Relaxed surfaces of InTa3S6 (R32)

Miller indices refer to the conventional cell with roughly a = 5.8 Å, c = 22.8 Å. A slab's termination, or an adsorbate's site, needn't be the most stable one. Unless it was free, the lattice is the bulk crystal's, which may come from another functional.

A (0001) slab (4 In, 24 S and 12 Ta atoms), relaxed in r2SCAN+rVV10:
40
Lattice="5.7488 0 0 0 9.9571 0 0 0 29.4348" pbc="T T F"
In 5.714 0.001 7.424
S 4.803 1.671 9.5
S 1.899 3.318 9.476
S 4.795 4.973 9.495
S 1.913 6.644 9.476
S 4.794 8.292 9.499
S 1.93 9.948 9.476
Ta 0.99 1.654 11.048
Ta 3.796 3.336 11.039
Ta 0.977 4.99 11.035
Ta 3.808 6.619 11.041
Ta 3.833 0.001 11.055
Ta 0.978 8.292 11.051
S 4.801 1.675 12.586
S 1.906 3.321 12.612
S 4.798 4.973 12.597
S 1.916 6.64 12.618
S 4.787 8.291 12.594
S 1.924 9.948 12.611
In 0.002 3.32 14.715
In 2.876 8.297 14.72
S 4.798 1.669 16.824
S 1.913 3.325 16.841
S 4.791 4.976 16.817
S 1.923 6.644 16.838
S 4.78 8.296 16.823
S 1.926 9.942 16.848
Ta 3.864 0.006 18.387
Ta 0.958 1.658 18.38
Ta 3.852 3.325 18.384
Ta 0.933 4.998 18.393
Ta 3.852 6.627 18.399
Ta 0.921 8.281 18.396
S 1.919 3.324 19.936
S 1.921 6.644 19.94
S 1.928 9.946 19.935
S 4.804 1.668 19.959
S 4.788 4.972 19.959
S 4.773 8.299 19.958
In 2.839 1.659 22.011

A (0001) slab (2 In, 12 S and 6 Ta atoms), relaxed in r2SCAN+rVV10 with the first 7 atoms held:
20
Lattice="5.7488 0 0 -2.8744 4.9786 0 0 0 27.3634" pbc="T T F"
Ta 0.957 1.66 11.084
Ta -1.916 3.32 11.084
Ta 0.959 4.978 11.084
S -0.951 1.664 12.646
S 1.909 3.323 12.646
S -0.958 4.97 12.646
In 0 3.319 14.717
In 0 0 7.483
S -0.957 1.665 9.514
S 1.911 3.318 9.514
S -0.954 4.975 9.514
S -0.952 1.67 16.787
S 1.904 3.319 16.787
S -0.952 4.968 16.787
Ta 3.844 0.017 18.357
Ta 0.967 1.641 18.357
Ta 3.812 3.32 18.357
S -0.951 1.673 19.899
S 1.901 3.319 19.899
S -0.95 4.966 19.899
